Relaxed point defects in Ga10P9Sb (Cm)

Each is one defect in a periodic cell, named by the atoms that it adds and removes. Nearby atoms may have rearranged, and its site needn't be the most stable one. Unless it was free, the lattice is the bulk crystal's, which may come from another functional.

One Ga vacancy (Ga49P45Sb5, charge -1), relaxed in r2SCAN+rVV10:
99
Lattice="7.2249 -9.69 0.0017 7.2249 9.69 0.0017 -0.5647 0 14.8683" pbc="T T T"
Ga 10.582 -3.878 0.52
Ga 3.366 -1.93 0.473
Ga 10.567 0 0.519
Ga 3.367 1.932 0.472
Ga 10.581 3.878 0.52
Ga 6.705 -7.76 0.93
Ga 6.705 7.762 0.93
Ga 6.704 -3.884 0.975
Ga 6.709 0.001 0.969
Ga 6.705 3.885 0.975
P 5.48 -5.824 1.591
P 5.478 -1.939 1.575
P 12.7 0.001 1.577
P 5.478 1.94 1.575
P 5.481 5.826 1.589
P 1.593 -1.937 2.03
P 1.593 1.938 2.029
P 8.809 -3.887 2.087
P 8.807 0 2.089
P 8.811 3.886 2.086
Ga 1.807 0.001 3.349
Ga 9.003 -5.842 3.4
Ga 9.017 -1.943 3.41
Ga 9.018 1.942 3.411
Ga 9.004 5.84 3.398
Ga 5.138 -5.822 3.939
Ga 5.131 -1.942 3.918
Ga 12.381 0 3.92
Ga 5.131 1.943 3.917
Ga 5.139 5.823 3.937
P 3.885 -3.879 4.508
P 11.118 -1.926 4.531
P 3.888 0 4.503
P 11.119 1.927 4.533
P 3.885 3.88 4.507
P 0.089 -0.002 4.943
P 7.27 -5.844 5.013
P 7.259 -1.948 4.989
P 7.259 1.946 4.987
P 7.273 5.839 5.009
Ga 7.496 -7.797 6.347
Ga 7.537 -3.882 6.315
Ga 7.482 0 6.303
Ga 7.537 3.88 6.313
Ga 7.489 7.788 6.348
Ga 3.439 -3.885 6.83
Ga 3.412 -0.001 6.825
Ga 3.44 3.889 6.829
Ga 10.696 -1.872 6.866
Ga 10.697 1.874 6.868
P 9.557 -3.84 7.518
P 2.305 -1.954 7.531
P 9.448 0.001 7.539
P 2.309 1.956 7.53
P 9.558 3.842 7.518
Sb 5.682 -4.106 8.09
Sb 5.649 0 8.101
Sb 5.682 4.106 8.089
Sb 12.909 -1.444 8.185
Sb 12.914 1.44 8.182
Ga 5.954 -2.046 9.645
Ga 5.955 2.047 9.645
Ga 5.963 -6.106 9.731
Ga 5.966 6.101 9.733
Ga 9.273 -3.882 9.909
Ga 2.081 -1.835 9.948
Ga 2.081 1.842 9.947
Ga 9.275 3.887 9.909
Ga 9.299 0.002 9.985
P 0.752 0.003 10.458
P 8.128 -5.867 10.596
P 8.086 -1.951 10.596
P 8.086 1.956 10.595
P 8.13 5.871 10.598
P 11.411 0.004 10.988
P 4.111 -5.861 11.14
P 4.156 -1.958 11.128
P 4.156 1.959 11.127
P 4.111 5.864 11.138
Ga 4.347 -3.899 12.449
Ga 11.512 -1.832 12.422
Ga 4.354 0.001 12.438
Ga 11.509 1.834 12.425
Ga 4.348 3.9 12.447
Ga 0.525 0.002 12.785
Ga 7.723 -5.841 12.924
Ga 7.733 -1.945 12.93
Ga 7.733 1.949 12.93
Ga 7.724 5.845 12.925
P 6.462 -7.78 13.461
P 6.488 -3.89 13.503
P 6.488 0.002 13.496
P 6.488 3.894 13.503
P 6.463 7.784 13.461
P 2.599 -3.884 14.041
P 2.592 0.001 14.008
P 2.599 3.886 14.039
P 9.809 -1.938 14.07
P 9.808 1.94 14.071

One Ga vacancy (Ga49P45Sb5, charge -2, atomic moments summing to 0.5 μB), relaxed in r2SCAN+rVV10:
99
Lattice="7.2249 -9.69 0.0017 7.2249 9.69 0.0017 -0.5647 0 14.8683" pbc="T T T"
Ga 10.584 -3.878 0.513
Ga 3.363 -1.93 0.486
Ga 10.575 -0.001 0.507
Ga 3.363 1.93 0.487
Ga 10.583 3.876 0.512
Ga 6.702 -7.761 0.931
Ga 6.703 7.761 0.932
Ga 6.705 -3.883 0.971
Ga 6.71 0.001 0.968
Ga 6.705 3.883 0.972
P 5.479 -5.822 1.59
P 5.479 -1.938 1.582
P 12.698 0 1.586
P 5.479 1.939 1.582
P 5.48 5.823 1.591
P 1.587 -1.933 2.041
P 1.587 1.934 2.041
P 8.813 -3.881 2.077
P 8.814 0 2.077
P 8.813 3.883 2.078
Ga 9.003 -5.832 3.395
Ga 9.024 -1.94 3.406
Ga 1.78 0 3.379
Ga 9.023 1.941 3.405
Ga 9.001 5.833 3.397
Ga 5.138 -5.821 3.94
Ga 5.131 -1.941 3.927
Ga 12.38 0 3.937
Ga 5.131 1.941 3.927
Ga 5.138 5.824 3.941
P 3.88 -3.878 4.509
P 11.116 -1.929 4.538
P 3.879 0 4.508
P 11.115 1.931 4.534
P 3.881 3.88 4.508
P 7.274 -5.827 4.999
P 7.267 -1.938 4.981
P 0.07 0 4.984
P 7.267 1.939 4.981
P 7.272 5.832 5.002
Ga 7.532 -3.874 6.31
Ga 7.509 0.001 6.309
Ga 7.528 3.876 6.308
Ga 7.448 -7.761 6.372
Ga 7.434 7.763 6.384
Ga 3.429 -3.873 6.835
Ga 3.397 0 6.832
Ga 3.431 3.879 6.834
Ga 10.742 -1.903 6.892
Ga 10.731 1.91 6.885
P 9.547 -3.85 7.514
P 2.283 -1.952 7.526
P 9.487 0.002 7.526
P 2.288 1.955 7.524
P 9.543 3.856 7.513
Sb 5.677 -4.017 8.085
Sb 5.65 0.001 8.085
Sb 5.677 4.02 8.086
Sb 12.913 1.524 8.227
Sb 12.91 -1.501 8.256
Ga 5.957 -2.005 9.65
Ga 5.958 2.007 9.65
Ga 5.962 -6.026 9.666
Ga 5.962 6.027 9.667
Ga 9.285 -3.887 9.912
Ga 2.066 -1.848 9.947
Ga 2.066 1.849 9.945
Ga 9.286 3.888 9.912
Ga 9.322 0.001 9.968
P 0.754 0.001 10.465
P 8.121 -5.85 10.588
P 8.097 -1.945 10.589
P 8.098 1.947 10.589
P 8.121 5.851 10.589
P 11.434 -0.004 10.979
P 4.128 -5.845 11.13
P 4.152 -1.953 11.13
P 4.152 1.95 11.128
P 4.127 5.84 11.129
Ga 4.342 -3.896 12.446
Ga 11.522 -1.846 12.401
Ga 4.346 -0.001 12.444
Ga 11.523 1.839 12.4
Ga 4.343 3.892 12.445
Ga 0.53 -0.001 12.787
Ga 7.725 -5.84 12.915
Ga 7.74 -1.945 12.922
Ga 7.74 1.945 12.922
Ga 7.724 5.839 12.915
P 6.468 -7.78 13.463
P 6.489 -3.888 13.501
P 6.49 0 13.495
P 6.488 3.887 13.501
P 6.467 7.78 13.463
P 2.596 -3.879 14.045
P 2.591 0 14.023
P 2.597 3.877 14.044
P 9.818 -1.942 14.059
P 9.819 1.941 14.058

One interstitial P atom (Ga50P46Sb5, charge +1), loosely relaxed in r2SCAN+rVV10:
101
Lattice="7.2249 -9.69 0.0017 7.2249 9.69 0.0017 -0.5647 0 14.8683" pbc="T T T"
Ga 3.33 -1.934 0.51
Ga 10.589 0.009 0.525
Ga 3.368 1.907 0.518
Ga 10.556 3.868 0.509
Ga 10.582 -3.876 0.551
Ga 6.675 -7.795 1.001
Ga 6.675 -3.881 1.01
Ga 6.697 -0.008 0.961
Ga 6.7 3.867 0.989
Ga 6.703 7.751 0.985
P 5.453 -5.84 1.556
P 5.451 -1.933 1.564
P 12.692 -0.015 1.613
P 5.491 1.907 1.564
P 5.484 5.813 1.591
P 8.806 0.022 2.039
P 1.578 1.897 2.037
P 8.795 -3.876 2.09
P 1.584 -1.934 2.083
P 8.808 3.865 2.084
Ga 9.031 -5.863 3.333
Ga 9.036 -1.898 3.346
Ga 1.773 0.004 3.408
Ga 9.006 1.924 3.402
Ga 9.01 5.81 3.392
Ga 5.083 -5.872 3.868
Ga 5.07 -1.906 3.879
Ga 12.386 0.001 3.939
Ga 5.185 1.878 3.881
Ga 5.146 5.81 3.923
P 3.95 3.797 4.361
P 3.912 -3.895 4.487
P 11.132 -1.914 4.465
P 3.864 0.009 4.524
P 11.091 1.908 4.53
P 7.227 -5.933 4.863
P 7.219 -1.776 4.864
P 0.062 -0.005 5.021
P 7.286 1.949 5.001
P 7.284 5.815 4.984
Ga 7.567 -3.846 5.744
Ga 7.508 0.04 6.35
Ga 7.552 3.903 6.313
Ga 7.574 7.722 6.318
Ga 7.523 -7.748 6.35
Ga 3.539 3.731 6.637
P 9.649 -3.878 6.709
Ga 3.522 -3.927 6.797
Ga 10.708 -1.805 6.778
Ga 3.421 -0.006 6.848
Ga 10.656 1.932 6.851
P 2.375 -1.993 7.547
P 2.304 1.947 7.537
P 9.501 0.014 7.56
P 9.561 3.886 7.552
Sb 5.664 -7.677 8.107
Sb 5.916 -3.801 8.113
Sb 5.654 0.035 8.105
Sb 5.665 3.923 8.06
Sb 5.688 7.801 8.069
P 8.361 -4.727 8.216
Ga 13.18 0.048 9.69
Ga 5.944 1.991 9.686
Ga 5.884 5.859 9.682
Ga 5.912 -5.79 9.809
Ga 5.972 -1.853 9.764
Ga 2.051 -1.964 9.934
Ga 9.252 3.891 9.945
Ga 9.295 0.011 9.957
Ga 2.052 1.949 9.962
Ga 9.108 -3.909 10.286
P 0.882 -0.012 10.601
P 8.091 1.944 10.615
P 8.047 5.816 10.609
P 8.075 -1.869 10.734
P 8.009 -5.935 10.86
P 11.354 0.004 11.149
P 4.123 1.947 11.147
P 4.061 -5.796 11.193
P 4.111 -1.959 11.152
P 4.083 5.809 11.172
Ga 4.301 -3.87 12.52
Ga 11.532 -1.934 12.492
Ga 4.312 -0.003 12.464
Ga 11.527 1.935 12.489
Ga 4.298 3.869 12.501
Ga 0.491 -0.012 12.935
Ga 7.708 1.936 12.947
Ga 7.697 5.808 12.945
Ga 7.704 -1.923 13.041
Ga 7.658 -5.874 13.138
P 6.448 0.007 13.512
P 6.454 3.87 13.516
P 6.459 7.747 13.51
P 6.422 -7.812 13.56
P 6.448 -3.877 13.552
P 2.577 -0.008 14.048
P 2.548 -3.875 14.077
P 9.812 -1.939 14.1
P 9.792 1.932 14.065
P 2.579 3.868 14.117

One interstitial P atom (Ga50P46Sb5, charge +3), loosely relaxed in r2SCAN+rVV10:
101
Lattice="7.2249 -9.69 0.0017 7.2249 9.69 0.0017 -0.5647 0 14.8683" pbc="T T T"
Ga 10.576 -3.876 0.519
Ga 3.34 -1.972 0.505
Ga 10.59 -0.004 0.48
Ga 3.364 1.944 0.478
Ga 10.566 3.909 0.503
Ga 6.688 -7.75 0.942
Ga 6.69 -3.878 0.944
Ga 6.686 -0.002 0.942
Ga 6.695 3.889 0.98
Ga 6.694 7.738 0.982
P 12.699 -0.002 1.544
P 5.474 1.941 1.543
P 5.47 -5.811 1.556
P 5.471 -1.944 1.556
P 5.457 5.813 1.601
P 8.791 -3.879 2.043
P 8.809 0.004 2.005
P 1.585 1.932 2.005
P 1.579 -1.962 2.059
P 8.806 3.896 2.057
Ga 9 -5.837 3.317
Ga 9.002 -1.919 3.311
Ga 1.822 0.004 3.314
Ga 9.046 1.931 3.315
Ga 9.002 5.811 3.399
Ga 5.131 -5.806 3.89
Ga 5.131 -1.949 3.889
Ga 12.367 0.01 3.871
Ga 5.143 1.927 3.87
Ga 5.117 5.812 3.953
P 11.09 -1.913 4.444
P 3.864 3.847 4.449
P 3.894 -3.877 4.482
P 3.899 0 4.485
P 11.121 1.936 4.486
P 7.296 -5.836 4.945
P 7.298 -1.918 4.94
P 0.074 0 4.881
P 7.3 1.934 4.885
P 7.245 5.811 5
Ga 7.468 -7.797 6.237
Ga 7.623 -3.875 6.184
Ga 7.469 0.039 6.236
Ga 7.583 3.835 6.225
Ga 7.585 7.787 6.22
Ga 10.567 -1.643 6.7
Ga 3.337 3.585 6.705
Ga 3.499 -3.879 6.782
Ga 3.389 -0.028 6.784
Ga 10.615 1.962 6.786
P 4.783 5.816 7.307
P 2.321 -1.974 7.493
P 9.545 3.906 7.497
P 9.78 -3.878 7.634
P 9.391 0.12 7.553
P 2.166 1.815 7.551
Sb 5.635 -7.826 8.034
Sb 5.796 -3.878 8.023
Sb 12.901 -1.537 7.955
Sb 5.632 0.072 8.035
Sb 5.674 3.475 7.959
Ga 5.824 5.801 9.598
Ga 5.943 -5.835 9.669
Ga 5.944 -1.921 9.67
Ga 2.032 -1.949 9.864
Ga 9.244 0.007 9.945
Ga 13.162 0.117 9.938
Ga 5.936 1.809 9.94
Ga 2.02 1.931 9.943
Ga 9.256 3.89 9.867
Ga 9.259 -3.876 10.01
P 8.011 5.815 10.498
P 8.077 -5.826 10.614
P 8.079 -1.926 10.614
P 0.889 -0.016 10.655
P 8.113 1.957 10.655
P 4.09 -5.803 11.089
P 4.092 -1.945 11.088
P 4.101 5.815 11.138
P 11.269 0.013 11.204
P 4.045 1.924 11.205
Ga 4.313 -3.875 12.432
Ga 11.545 -1.941 12.497
Ga 4.284 -0.048 12.49
Ga 11.51 1.985 12.487
Ga 4.322 3.881 12.495
Ga 7.711 -5.811 12.949
Ga 7.685 5.816 12.887
Ga 7.712 -1.94 12.95
Ga 0.491 -0.009 12.988
Ga 7.716 1.949 12.988
P 6.451 -7.747 13.474
P 6.45 -3.875 13.471
P 6.454 -0.004 13.473
P 6.459 3.886 13.501
P 6.458 7.743 13.503
P 2.563 -3.875 13.996
P 9.8 -1.952 14.055
P 2.572 -0.022 14.083
P 9.799 1.959 14.08
P 2.575 3.891 14.051

One interstitial P atom (Ga50P46Sb5, charge -1), relaxed in r2SCAN+rVV10:
101
Lattice="7.2249 -9.69 0.0017 7.2249 9.69 0.0017 -0.5647 0 14.8683" pbc="T T T"
Ga 10.593 -3.858 0.498
Ga 3.371 -1.927 0.521
Ga 10.608 0.004 0.492
Ga 3.356 1.964 0.515
Ga 10.58 3.875 0.532
Ga 6.728 -7.731 0.95
Ga 6.72 7.757 0.943
Ga 6.7 0.022 1.001
Ga 6.718 3.87 0.955
Ga 6.675 -3.902 1.061
P 5.467 -5.832 1.608
P 5.484 -1.925 1.613
P 12.734 0.012 1.552
P 5.48 1.945 1.578
P 5.499 5.817 1.555
P 8.833 0.001 2.048
P 8.825 -3.871 2.065
P 1.592 -1.932 2.057
P 1.595 1.946 2.066
P 8.81 3.866 2.073
Ga 9.028 -5.81 3.38
Ga 9.04 -1.933 3.379
Ga 1.811 0.002 3.386
Ga 9.022 1.928 3.387
Ga 9.029 5.815 3.374
Ga 5.161 -5.818 3.918
Ga 5.153 -1.934 3.949
Ga 12.404 0.005 3.893
Ga 5.179 1.9 3.898
Ga 5.173 5.806 3.896
P 11.148 1.948 4.435
P 3.946 3.83 4.392
P 3.898 -3.882 4.488
P 11.16 -1.935 4.452
P 3.902 -0.006 4.523
P 7.292 -5.811 4.97
P 7.312 -1.934 4.977
P 0.075 0.001 4.969
P 7.293 1.917 4.983
P 7.299 5.816 4.969
Ga 7.545 -7.751 6.291
Ga 7.559 -3.872 6.304
Ga 7.576 -0.013 6.331
Ga 7.539 3.869 6.285
Ga 7.535 7.755 6.303
Ga 10.739 1.997 6.723
Ga 3.517 3.762 6.669
Ga 3.449 -3.903 6.803
Ga 10.7 -1.953 6.76
Ga 3.486 -0.009 6.855
P 9.665 -4.008 7.293
P 9.653 0.08 7.383
P 2.316 -1.95 7.511
P 2.33 1.917 7.483
P 9.539 3.864 7.489
Sb 5.683 3.856 8.045
Sb 5.699 -7.665 8.063
Sb 5.671 -3.802 8.055
Sb 5.729 -0.034 8.132
Sb 5.68 7.772 8.081
P 8.529 -1.931 9.438
Ga 13.19 0.067 9.642
Ga 5.984 5.799 9.644
Ga 6.047 -5.717 9.67
Ga 9.584 -3.951 9.678
Ga 6.009 1.944 9.676
Ga 5.565 -1.931 9.815
Ga 9.478 0.093 9.809
Ga 1.935 -1.936 9.903
Ga 2.088 1.961 9.893
Ga 9.338 3.866 9.897
P 8.215 -5.746 10.55
P 0.867 0.04 10.574
P 8.165 1.918 10.591
P 8.104 5.773 10.587
P 7.321 -2.64 11.033
P 4.183 -5.778 11.118
P 11.421 0.066 11.141
P 4.158 1.937 11.115
P 4.212 5.789 11.131
P 3.829 -1.927 11.274
Ga 11.536 -1.92 12.411
Ga 4.309 -3.878 12.515
Ga 4.297 0.033 12.488
Ga 11.608 1.99 12.471
Ga 4.362 3.861 12.461
Ga 7.758 -5.724 12.897
Ga 0.505 0.023 12.911
Ga 7.766 1.94 12.924
Ga 7.729 5.821 12.923
Ga 7.614 -1.888 13.129
P 6.531 -7.697 13.485
P 6.507 3.868 13.491
P 6.47 7.768 13.468
P 6.416 -3.893 13.646
P 6.434 0.075 13.554
P 9.802 -1.924 14.03
P 2.612 3.898 14.045
P 2.565 -3.881 14.091
P 2.57 0.028 14.083
P 9.848 1.952 14.052

One interstitial P atom (Ga50P46Sb5, charge -3), loosely relaxed in r2SCAN+rVV10:
101
Lattice="7.2249 -9.69 0.0017 7.2249 9.69 0.0017 -0.5647 0 14.8683" pbc="T T T"
Ga 10.559 -3.886 0.542
Ga 3.347 -1.932 0.513
Ga 10.553 0.019 0.549
Ga 10.567 3.88 0.549
Ga 3.338 1.939 0.557
Ga 6.687 -7.736 0.995
Ga 6.668 -3.885 0.99
Ga 6.661 0.029 0.987
Ga 6.689 3.867 0.993
Ga 6.689 7.756 0.976
P 5.449 -5.812 1.626
P 5.454 -1.93 1.613
P 12.685 0.017 1.582
P 5.444 1.952 1.632
P 5.463 5.811 1.578
P 1.578 -1.929 2.048
P 8.763 -3.912 2.071
P 8.755 0.041 2.07
P 1.573 1.983 2.052
P 8.801 3.845 2.053
Ga 8.949 -1.935 3.308
Ga 1.772 0.06 3.343
Ga 9.017 5.785 3.347
Ga 8.999 -5.821 3.441
Ga 8.993 1.954 3.432
Ga 12.332 0.004 3.918
Ga 5.109 5.813 3.925
Ga 5.126 -5.801 3.986
Ga 5.087 -1.932 3.971
Ga 5.127 1.926 3.992
P 11.024 -1.931 4.348
P 3.849 -3.875 4.549
P 3.837 0.004 4.548
P 11.088 1.942 4.54
P 3.869 3.881 4.551
P 0.027 0.064 4.878
P 7.265 5.758 4.882
P 7.271 -5.826 5.028
P 7.263 -1.941 4.971
P 7.278 1.938 5.028
Ga 1.322 -1.907 5.419
Ga 7.55 -7.797 6.308
Ga 7.542 -3.868 6.324
Ga 7.566 -0.023 6.327
Ga 7.53 3.906 6.309
Ga 10.784 -1.972 6.709
Ga 3.436 -3.843 6.9
Ga 3.458 -0.037 6.898
Ga 10.657 1.909 6.869
Ga 3.436 3.917 6.879
Sb 6.034 7.439 7.056
P 9.533 -3.833 7.547
P 9.578 -0.063 7.532
P 2.328 1.939 7.544
P 9.534 3.871 7.547
P 2.289 -1.931 7.605
Sb 5.694 -7.963 8.088
Sb 5.697 -3.928 8.115
Sb 5.719 0.055 8.114
Sb 5.691 4.133 8.104
P 12.071 -1.942 9.192
Ga 5.947 2.086 9.642
Ga 5.956 -5.945 9.654
Ga 5.969 -1.935 9.689
Ga 13.143 -0.106 9.859
Ga 9.339 -0.015 9.945
Ga 2.048 1.945 9.94
Ga 9.26 3.862 9.944
Ga 5.879 5.904 9.948
Ga 9.312 -3.87 9.953
Ga 2.075 -1.937 9.971
P 8.086 -5.818 10.63
P 8.117 -1.934 10.641
P 8.086 1.926 10.616
P 0.883 0.001 10.652
P 8.105 5.819 10.659
P 4.126 -5.81 11.133
P 4.128 1.924 11.135
P 4.148 -1.936 11.176
P 11.292 0.108 11.318
P 4.013 5.702 11.361
Ga 4.333 -3.881 12.469
Ga 11.496 -1.932 12.517
Ga 4.324 0.008 12.474
Ga 11.504 2.019 12.565
Ga 4.271 3.779 12.572
Ga 7.722 1.948 12.94
Ga 7.725 -5.823 12.95
Ga 7.711 -1.931 12.964
Ga 0.486 0.012 12.965
Ga 7.716 5.807 12.97
P 6.455 -7.73 13.533
P 6.466 -3.883 13.523
P 6.459 0.015 13.521
P 6.455 3.86 13.529
P 6.458 7.755 13.509
P 2.594 -3.881 14.073
P 9.772 -1.929 14.125
P 2.586 0.014 14.076
P 9.773 1.968 14.119
P 2.548 3.844 14.123

One interstitial P atom (Ga50P46Sb5, charge +2, atomic moments summing to 0.5 μB), relaxed in r2SCAN+rVV10:
101
Lattice="7.2249 -9.69 0.0017 7.2249 9.69 0.0017 -0.5647 0 14.8683" pbc="T T T"
Ga 10.572 -3.876 0.521
Ga 3.346 -1.966 0.508
Ga 10.587 -0.006 0.477
Ga 3.362 1.946 0.474
Ga 10.572 3.903 0.506
Ga 6.691 -7.748 0.94
Ga 6.692 -3.877 0.947
Ga 6.689 -0.003 0.939
Ga 6.691 3.889 0.981
Ga 6.69 7.739 0.982
P 12.698 0.003 1.543
P 5.472 1.937 1.542
P 5.47 -5.811 1.561
P 5.471 -1.942 1.56
P 5.453 5.814 1.605
P 8.808 -0.001 2.006
P 1.585 1.938 2.006
P 8.791 -3.877 2.051
P 1.579 -1.957 2.054
P 8.806 3.892 2.053
Ga 8.987 -5.835 3.335
Ga 8.988 -1.918 3.332
Ga 1.813 0.009 3.316
Ga 9.037 1.928 3.318
Ga 8.997 5.812 3.394
Ga 5.129 -5.809 3.897
Ga 5.129 -1.945 3.896
Ga 12.361 0.011 3.87
Ga 5.136 1.926 3.869
Ga 5.102 5.812 3.963
P 11.086 -1.905 4.449
P 3.884 -3.877 4.483
P 3.888 0 4.484
P 11.112 1.937 4.485
P 3.859 3.84 4.452
P 0.065 0.007 4.879
P 7.29 1.93 4.883
P 7.277 -5.83 4.955
P 7.278 -1.925 4.951
P 7.244 5.811 4.99
Ga 7.46 -7.791 6.245
Ga 7.614 -3.877 6.23
Ga 7.462 0.035 6.242
Ga 7.574 3.835 6.218
Ga 7.578 7.789 6.21
Ga 10.554 -1.684 6.715
Ga 3.326 3.621 6.719
Ga 3.472 -3.878 6.789
Ga 3.395 -0.032 6.791
Ga 10.62 1.965 6.793
P 4.773 5.817 7.408
P 2.305 -1.969 7.495
P 9.4 0.116 7.543
P 2.175 1.818 7.541
P 9.529 3.903 7.499
P 9.72 -3.878 7.571
Sb 5.747 -3.877 8.015
Sb 12.924 -1.575 7.963
Sb 5.693 3.514 7.97
Sb 5.633 -7.805 8.052
Sb 5.635 0.049 8.05
Ga 5.894 5.803 9.608
Ga 5.948 -5.816 9.653
Ga 5.949 -1.94 9.655
Ga 2.042 -1.947 9.877
Ga 9.247 0.004 9.937
Ga 13.162 0.105 9.904
Ga 5.937 1.821 9.904
Ga 2.022 1.933 9.935
Ga 9.267 3.888 9.88
Ga 9.279 -3.877 9.953
P 8.054 5.814 10.548
P 8.087 -5.815 10.597
P 8.089 -1.938 10.598
P 0.888 -0.015 10.651
P 8.113 1.953 10.651
P 4.106 -5.81 11.091
P 4.106 -1.942 11.09
P 4.121 5.814 11.112
P 11.279 0.005 11.196
P 4.055 1.931 11.195
Ga 4.315 -3.876 12.429
Ga 11.547 -1.953 12.487
Ga 4.292 -0.039 12.48
Ga 11.518 1.976 12.479
Ga 4.323 3.892 12.482
Ga 7.717 -5.808 12.932
Ga 7.716 -1.943 12.933
Ga 7.702 5.815 12.912
Ga 0.493 -0.01 12.982
Ga 7.718 1.95 12.982
P 6.458 -7.745 13.472
P 6.455 -3.876 13.473
P 6.459 -0.004 13.471
P 6.46 3.887 13.504
P 6.46 7.743 13.505
P 2.578 -3.876 14.012
P 9.801 -1.955 14.049
P 2.577 3.894 14.045
P 2.577 -0.02 14.076
P 9.804 1.957 14.075

One interstitial P atom (Ga50P46Sb5, charge -2, atomic moments summing to 0.5 μB), loosely relaxed in r2SCAN+rVV10:
101
Lattice="7.2249 -9.69 0.0017 7.2249 9.69 0.0017 -0.5647 0 14.8683" pbc="T T T"
Ga 10.552 -3.884 0.54
Ga 3.344 -1.929 0.512
Ga 10.549 0.017 0.549
Ga 10.567 3.883 0.543
Ga 3.33 1.932 0.57
Ga 6.683 -7.735 0.998
Ga 6.668 -3.88 0.989
Ga 6.661 0.026 0.987
Ga 6.686 3.867 0.988
Ga 6.685 7.756 0.975
P 5.449 -5.808 1.619
P 5.452 -1.928 1.608
P 12.681 0.014 1.583
P 5.445 1.952 1.625
P 5.459 5.809 1.571
P 1.572 -1.933 2.049
P 8.798 3.842 2.047
P 8.763 -3.909 2.072
P 8.757 0.035 2.072
P 1.56 1.959 2.076
Ga 8.943 -1.936 3.317
Ga 9.031 5.773 3.332
Ga 8.997 -5.824 3.433
Ga 1.749 0.031 3.386
Ga 8.993 1.952 3.425
Ga 12.316 0.007 3.915
Ga 5.106 5.811 3.906
Ga 5.13 -5.803 3.975
Ga 5.087 -1.932 3.962
Ga 5.128 1.925 3.979
P 11.023 -1.936 4.359
P 3.856 -3.879 4.546
P 3.842 0.006 4.544
P 11.086 1.947 4.535
P 3.87 3.876 4.54
P -0.015 0.016 4.948
P 7.268 5.741 4.872
P 7.273 -5.828 5.024
P 7.259 -1.944 4.973
P 7.275 1.932 5.02
Ga 1.396 -1.947 5.382
Ga 7.537 -7.795 6.313
Ga 7.542 -3.87 6.32
Ga 7.581 -0.026 6.318
Ga 7.531 3.893 6.302
Ga 10.786 -1.993 6.722
Ga 3.448 -3.852 6.9
Ga 3.476 -0.028 6.893
Ga 10.656 1.921 6.863
Ga 3.429 3.887 6.869
Sb 6.09 7.395 7.109
P 9.543 -3.851 7.539
P 9.598 -0.065 7.525
P 2.316 1.925 7.543
P 9.528 3.875 7.546
P 2.307 -1.927 7.594
Sb 5.686 -7.911 8.1
Sb 5.706 -3.913 8.118
Sb 5.734 0.069 8.106
Sb 5.683 4.088 8.109
P 12.049 -1.904 9.201
Ga 5.955 -5.912 9.676
Ga 5.968 -1.918 9.689
Ga 5.96 2.066 9.673
Ga 13.147 -0.066 9.858
Ga 9.344 -0.012 9.938
Ga 2.046 1.948 9.938
Ga 9.262 3.873 9.941
Ga 5.877 5.923 9.923
Ga 9.314 -3.862 9.953
Ga 2.071 -1.935 9.96
P 8.09 -5.811 10.632
P 8.117 -1.927 10.637
P 0.884 0.004 10.649
P 8.098 1.934 10.62
P 8.095 5.826 10.65
P 4.12 -5.8 11.141
P 4.124 1.931 11.138
P 4.141 -1.931 11.168
P 11.296 0.117 11.316
P 4.027 5.709 11.346
Ga 4.326 -3.871 12.473
Ga 11.498 -1.925 12.517
Ga 4.322 0.007 12.476
Ga 11.503 2.027 12.57
Ga 4.269 3.784 12.577
Ga 7.719 1.947 12.946
Ga 7.718 -5.816 12.959
Ga 7.709 -1.928 12.963
Ga 0.485 0.015 12.968
Ga 7.707 5.813 12.968
P 6.454 -7.729 13.535
P 6.462 -3.874 13.521
P 6.458 0.015 13.521
P 6.454 3.863 13.524
P 6.454 7.76 13.509
P 2.584 -3.877 14.071
P 9.771 -1.929 14.122
P 2.584 0.017 14.077
P 9.769 1.967 14.12
P 2.542 3.842 14.131
